Relaxed structures: Fm-3m Ag(110) on P21/c NdCuS2(001)

8 cells of Ag(110) on 2 of NdCuS2(001), with [1-12] along [110]; the film is strained by +3.9% and −4.9% in the plane and +0.6% along its normal. The learned potential PET-MAD placed the film on the substrate, for up to three pairs of terminations. DFT then relaxed up to 6 Å on each side of the interface, with the rest of the substrate held and the rest of the film rigid, and the same atoms of each slab alone.

The interface (Ag64Cu28Nd28S56), relaxed in r2SCAN+rVV10:
176
Lattice="6.4957 7.1719 0 -6.4957 7.1719 0 0 0 50.4" pbc="T T F"
S -3.893 5.082 7.607
S 2.603 5.082 7.607
Nd -4.564 7.434 8.949
Nd 1.931 7.434 8.949
Cu 0.973 4.679 9.162
S -0.679 6.425 9.228
S 5.816 6.425 9.228
Cu 0.973 11.851 9.162
S 0.255 2.599 9.391
S 0.255 9.771 9.391
Nd -2.193 4.093 9.595
Nd -2.193 11.265 9.595
Cu -0.872 1.136 10.733
Cu -0.872 8.308 10.733
S -3.095 8.842 10.892
S 3.401 8.842 10.892
S -4.253 5.561 11.055
S 2.242 5.561 11.055
Cu -0.012 6.016 11.445
Cu -0.012 13.188 11.445
Nd 1.384 3.182 12.38
Nd 1.384 10.353 12.38
S -1.222 4.408 12.608
S -1.222 11.58 12.608
S -0.126 0.827 12.956
S -0.126 7.999 12.956
Nd -2.72 6.823 13.105
Nd 3.775 6.823 13.105
Cu -1.361 2.463 14.084
Cu -1.361 9.635 14.084
S -4.706 5.203 14.488
S 1.79 5.203 14.488
S -3.586 9.141 14.473
S 2.91 9.141 14.473
Cu -0.435 4.709 14.877
Cu -0.435 11.881 14.877
Nd -5.575 7.542 15.817
Nd 0.92 7.542 15.817
S -1.68 6.346 15.993
S 4.816 6.346 15.993
S -0.586 2.76 16.348
S -0.586 9.932 16.348
Nd -3.186 3.956 16.524
Nd 3.309 3.956 16.524
Cu -1.831 8.295 17.465
Cu 4.664 8.295 17.465
S 1.32 5.555 17.868
S -4.056 8.789 17.854
S 2.44 8.789 17.854
S 1.32 12.727 17.868
Cu -0.905 6.049 18.257
Cu -0.905 13.221 18.257
Nd 0.45 3.216 19.198
Nd 0.45 10.388 19.198
S -2.15 4.412 19.374
S -2.15 11.584 19.374
S -1.056 7.998 19.729
S 5.44 7.998 19.729
Nd -3.656 6.802 19.905
Nd 2.839 6.802 19.905
Cu -2.301 9.635 20.845
Cu 4.194 9.635 20.845
S 0.85 5.203 21.249
S -4.526 9.141 21.234
S 1.97 9.141 21.234
S 0.85 12.375 21.249
Cu -1.375 4.709 21.638
Cu -1.375 11.881 21.638
Nd -0.019 0.37 22.578
Nd -0.02 7.542 22.578
S -2.62 6.346 22.754
S 3.876 6.346 22.754
S -1.526 2.76 23.11
S -1.526 9.932 23.11
Nd 2.369 3.956 23.285
Nd 2.369 11.128 23.285
Cu -2.771 8.295 24.226
Cu 3.724 8.295 24.226
S 0.38 5.555 24.629
S -4.996 8.789 24.615
S 1.5 8.789 24.615
S 0.38 12.727 24.629
Cu -1.844 6.049 25.018
Cu 4.651 6.049 25.018
Nd -0.483 3.24 25.969
Nd -0.499 10.411 25.971
S -3.075 4.401 26.092
S 3.414 4.424 26.122
S -1.962 7.996 26.494
S 4.491 7.994 26.473
Nd -4.564 6.794 26.672
Nd 1.885 6.759 26.686
Cu 3.291 9.6 27.628
Cu -3.18 9.546 27.728
S 1.062 2.005 27.94
S 1.018 9.088 28.006
S -0.114 12.479 28.04
S -0.011 5.21 28.22
Cu 4.162 4.726 28.35
Cu -2.245 4.667 28.355
Nd 5.434 7.694 29.266
S -3.517 6.233 29.386
Nd -1.084 7.575 29.407
S -2.535 2.817 29.837
S 3.091 6.16 29.804
S -2.292 10.09 29.827
Cu 2.351 8.246 29.947
Nd 1.346 11.117 29.942
Nd 1.53 3.729 30.141
S 0.952 1.165 31.011
S 0.609 8.753 31.399
Cu -3.186 5.946 31.6
Ag 3.419 5.868 32.539
Ag -0.807 5.047 32.581
Ag -2.34 10.342 32.566
Ag -5.648 6.605 32.718
Ag -1.53 7.681 32.722
Ag 2.781 8.579 32.731
Ag -0.189 2.373 32.772
Ag 1.799 11.251 32.927
Ag 1.692 4.085 33.886
Ag 0.971 6.751 34.04
Ag -3.995 8.561 34.028
Ag -0.772 12.098 34.1
Ag -2.329 3.225 34.239
Ag -3.115 5.919 34.189
Ag 4.96 7.614 34.166
Ag 0.093 9.456 34.18
Ag 3.296 5.832 35.503
Ag -2.389 10.311 35.488
Ag 0.14 2.276 35.586
Ag -0.631 4.975 35.554
Ag -5.614 6.755 35.58
Ag -1.491 7.652 35.604
Ag 2.52 8.554 35.584
Ag 1.721 11.249 35.679
Ag 1.748 4.051 37.012
Ag -3.122 5.853 37.03
Ag 0.926 6.754 37.015
Ag 4.959 7.647 37.033
Ag -3.954 8.529 37.003
Ag 0.085 9.45 37.041
Ag -0.76 12.131 37.01
Ag -2.308 3.17 37.053
Ag 0.103 2.267 38.46
Ag -0.709 4.957 38.46
Ag 3.351 5.853 38.46
Ag -5.58 6.75 38.46
Ag -1.52 7.646 38.46
Ag 2.539 8.543 38.46
Ag -2.333 10.336 38.46
Ag 1.727 11.232 38.46
Ag -2.333 3.16 39.894
Ag 1.727 4.057 39.894
Ag -3.145 5.85 39.894
Ag 0.915 6.746 39.894
Ag 4.974 7.643 39.894
Ag -3.957 8.539 39.894
Ag 0.103 9.436 39.894
Ag -0.709 12.125 39.894
Ag 0.103 2.263 41.392
Ag -0.709 4.952 41.392
Ag 3.35 5.849 41.392
Ag -5.581 6.745 41.392
Ag -1.521 7.642 41.392
Ag 2.539 8.538 41.392
Ag -2.333 10.331 41.392
Ag 1.727 11.228 41.392
Ag -2.337 3.16 42.73
Ag 1.723 4.056 42.73
Ag -3.149 5.849 42.73
Ag 0.911 6.746 42.73
Ag 4.971 7.643 42.73
Ag -3.961 8.539 42.73
Ag 0.099 9.435 42.73
Ag -0.713 12.125 42.73

The strained slab of Fm-3m Ag(110) alone (Ag64), relaxed in r2SCAN+rVV10:
64
Lattice="6.4957 7.1719 0 -6.4957 7.1719 0 0 0 23.04" pbc="T T F"
Ag 0.098 2.264 6.522
Ag -0.715 4.953 6.52
Ag 3.343 5.849 6.522
Ag -5.589 6.745 6.519
Ag -1.528 7.642 6.52
Ag 2.531 8.538 6.519
Ag -2.338 10.332 6.518
Ag 1.72 11.228 6.52
Ag -2.337 3.158 7.857
Ag 1.724 4.055 7.864
Ag -3.148 5.848 7.861
Ag 0.91 6.744 7.859
Ag 4.972 7.641 7.86
Ag -3.96 8.536 7.854
Ag 0.099 9.434 7.858
Ag -0.713 12.123 7.86
Ag 0.101 2.262 9.367
Ag -0.712 4.952 9.364
Ag 3.349 5.849 9.367
Ag -5.582 6.745 9.364
Ag -1.523 7.641 9.366
Ag 2.536 8.538 9.365
Ag -2.338 10.33 9.364
Ag 1.724 11.227 9.366
Ag -2.337 3.16 10.795
Ag 1.724 4.058 10.797
Ag -3.148 5.85 10.795
Ag 0.91 6.747 10.795
Ag 4.972 7.643 10.796
Ag -3.96 8.539 10.794
Ag 0.099 9.437 10.796
Ag -0.711 12.125 10.793
Ag 0.098 2.265 12.251
Ag -0.714 4.955 12.251
Ag 3.346 5.851 12.251
Ag -5.585 6.748 12.251
Ag -1.526 7.644 12.251
Ag 2.534 8.541 12.251
Ag -2.338 10.334 12.251
Ag 1.722 11.23 12.251
Ag -2.338 3.159 13.685
Ag 1.722 4.055 13.685
Ag -3.15 5.848 13.685
Ag 0.91 6.745 13.685
Ag 4.969 7.641 13.685
Ag -3.962 8.538 13.685
Ag 0.098 9.434 13.685
Ag -0.714 12.124 13.685
Ag 0.098 2.261 15.183
Ag -0.714 4.951 15.183
Ag 3.345 5.847 15.183
Ag -5.586 6.744 15.183
Ag -1.526 7.64 15.183
Ag 2.533 8.537 15.183
Ag -2.338 10.329 15.183
Ag 1.721 11.226 15.183
Ag -2.342 3.158 16.522
Ag 1.718 4.055 16.522
Ag -3.154 5.848 16.522
Ag 0.906 6.744 16.522
Ag 4.966 7.641 16.522
Ag -3.966 8.537 16.522
Ag 0.094 9.434 16.522
Ag -0.718 12.123 16.522
